Relaxed crystal structures

MnTi2F9 (Cc), relaxed in r2SCAN+U:
{"group": "Cc", "cell": {"a": 9.122, "b": 5.302, "c": 13.884, "beta": 90.29}, "sites": [["Mn", "4a", 0, 0.0039, 0], ["Ti", "4a", 0.1663, 0.4969, 0.67], ["Ti", "4a", 0.3339, 0.0021, 0.3393], ["F", "4a", 0.0067, 0.4097, 0.7516], ["F", "4a", 0.0381, 0.3152, 0.095], ["F", "4a", 0.1351, 0.2117, 0.5956], ["F", "4a", 0.1731, 0.1164, 0.9174], ["F", "4a", 0.2044, 0.2154, 0.25], ["F", "4a", 0.2929, 0.2952, 0.7508], ["F", "4a", 0.3258, 0.409, 0.0955], ["F", "4a", 0.3536, 0.3, 0.412], ["F", "4a", 0.4688, 0.1964, 0.9114]]}
